Relaxed structures from a DFT study of an interstitial O2 molecule in amorphous Ga2O3

They can include metastable forms and reference structures, such as a clean host or a free molecule. Learned potentials proposed many of the starting structures, and made any amorphous part.

A periodic cell (Ga72O110, charge -2), relaxed in HSE06:
182
Lattice="12.9124 0 0 0 12.9124 0 0 0 12.9124" pbc="T T T"
Ga 10.227 6.571 0.02
O 4.599 3.18 0.242
O 4.112 6.95 0.2
Ga 0.256 3.385 0.695
O 0.357 8.945 0.767
O 0.894 1.704 0.937
Ga 7.925 2.023 0.877
O 11.308 3.473 0.929
O 7.399 10.299 0.919
Ga 8.253 11.913 1.035
O 9.203 5.225 1.126
O 7.062 0.428 1.155
Ga 0.865 10.614 1.302
Ga 7.4 5.161 1.37
O 11.439 6.306 1.383
Ga 0.372 6.462 1.402
O 2.662 11.057 1.419
Ga 11.003 0.207 1.643
O 0.098 12.3 1.62
O 6.955 3.39 1.745
O 1.013 4.691 1.75
Ga 4.058 9.876 1.705
O 9.965 11.585 1.739
Ga 3.679 12.636 1.694
O 9.42 1.429 1.836
O 4.456 5.099 1.834
Ga 5.073 3.253 2.055
Ga 4.69 7.075 2.091
O 5.533 8.823 2.126
O 4.879 1.336 2.298
Ga 10.623 4.673 2.273
O 3.1 8.304 2.284
O 6.753 6.514 2.381
O 5.025 11.532 2.358
Ga 0.764 0.929 2.717
Ga 6.909 9.869 2.803
Ga 6.345 0.105 2.895
O 2.587 0.461 2.952
O 11.774 1.125 3.029
O 0.434 7.175 3.124
O 7.713 11.63 3.101
O 8.613 9.127 3.185
O 0.938 10.134 3.231
Ga 1.707 8.486 3.415
O 9.544 3.648 3.527
Ga 9.491 10.803 3.465
Ga 9.097 1.861 3.626
Ga 0.744 4.349 3.564
O 1.191 2.6 3.739
O 11.923 4.952 3.656
O 4.261 3.306 3.775
O 7.321 1.466 3.906
Ga 3.857 1.448 3.982
O 9.76 6.412 4.045
O 4.648 6.614 3.983
Ga 11.692 6.872 4.125
Ga 6.489 6.496 4.183
O 11.075 11.407 4.324
Ga 3.823 5.002 4.351
O 11.092 8.634 4.478
O 0.65 0.036 4.596
O 5.314 0.209 4.589
O 1.997 5.282 4.576
Ga 1.388 11.277 4.599
O 5.931 10.152 4.688
Ga 11.65 0.316 4.776
O 7.175 4.908 4.787
Ga 9.03 4.87 4.795
Ga 9.198 8.142 4.81
O 9.809 0.769 4.931
O 3.114 10.694 5.011
O 2.12 8.116 5.217
Ga 4.763 11.481 5.186
O 7.283 7.719 5.279
O 8.902 10.118 5.309
Ga 1.232 1.829 5.453
O 2.984 1.17 5.576
Ga 11.493 10.051 5.639
Ga 6.72 1.288 5.679
O 12.302 1.905 5.72
O 12.465 6.49 5.859
Ga 1.386 6.574 5.88
O 0.361 10.533 5.934
O 4.69 4.974 6.022
Ga 6.333 9.058 6.098
O 7.783 2.789 6.227
Ga 6.289 3.996 6.253
O 9.852 4.557 6.414
Ga 2.921 9.32 6.444
O 9.679 10.651 6.388
Ga 9.458 12.581 6.391
O 5.336 2.311 6.485
O 9.824 7.373 6.526
O 7.654 12.863 6.63
O 1.838 2.949 6.837
O 4.614 8.662 6.898
O 11.22 12.596 6.932
Ga 11.13 5.769 6.988
O 4.997 11.943 7.02
Ga 3.558 2.071 7.181
Ga 11.722 2.546 7.285
O 2.128 5.728 7.336
O 7.258 9.975 7.384
O 11.787 9.305 7.462
Ga 8.725 3.59 7.59
O 12.275 4.293 7.57
O 7.197 4.897 7.645
Ga 3.91 5.332 7.617
O 2.416 10.743 7.589
Ga 0.595 10.076 7.736
Ga 6.671 11.681 7.706
O 10.008 2.127 7.789
O 1.592 8.426 7.79
Ga 1.176 4.239 7.985
Ga 10.453 8.2 8.003
O 3.156 0.677 8.374
O 3.853 3.656 8.381
Ga 3.732 11.634 8.484
Ga 11.924 12.784 8.591
O 12.589 1.61 8.676
O 4.856 6.399 8.701
O 10.753 6.398 8.732
Ga 4.881 8.571 8.81
Ga 6.684 6.157 8.867
O 6.673 8.087 8.964
O 0.085 11.362 9.084
Ga 7.776 9.643 9.227
O 4.938 10.377 9.193
O 9.522 8.91 9.345
O 7.532 11.665 9.302
O 9.025 3.814 9.446
Ga 1.787 7.856 9.514
Ga 9.882 1.836 9.625
O 1.374 3.629 9.665
O 10.575 0.058 9.841
O 1.087 6.263 9.83
O 8.121 1.395 9.877
Ga 9.665 5.495 9.917
Ga 2.538 0.811 10.114
Ga 4.25 3.68 10.163
O 7.962 6.202 10.21
O 3.514 8.191 10.153
O 6.048 3.986 10.276
O 3.128 11.975 10.317
Ga 0.046 2.559 10.4
O 0.7 8.986 10.6
O 3.736 2.023 10.783
O 11.108 2.614 10.819
Ga 7.338 2.832 10.77
Ga 0 10.676 10.806
Ga 7.335 12.76 10.84
O 0.931 1.024 11.021
O 8.208 9.88 11.085
Ga 1.512 5.13 11.156
Ga 9.854 9.01 11.236
O 3.408 4.895 11.325
O 11.081 10.553 11.305
Ga 10.403 12.252 11.531
O 6.392 1.383 11.608
O 10.366 5.241 11.583
O 6.032 11.562 11.601
O 6.095 8.285 11.665
Ga 4.198 11.479 11.694
Ga 7.305 6.906 11.802
O 11.203 7.849 11.809
Ga 4.24 8.205 11.842
O 0.401 3.825 11.878
Ga 0.081 8.094 12.104
O 8.703 12.45 12.128
Ga 6.758 9.95 12.194
O 0.81 11.434 12.219
Ga 4.725 1.604 12.288
O 8.574 2.902 12.273
Ga 10.341 3.528 12.259
O 8.819 7.67 12.463
O 0.965 6.53 12.564
O 4.192 9.875 12.618
Ga 0.385 0.251 12.724
O 11.394 0.387 12.706
O 6.481 5.511 12.679
O 3.849 0.082 12.796
Ga 4.536 5.116 12.852
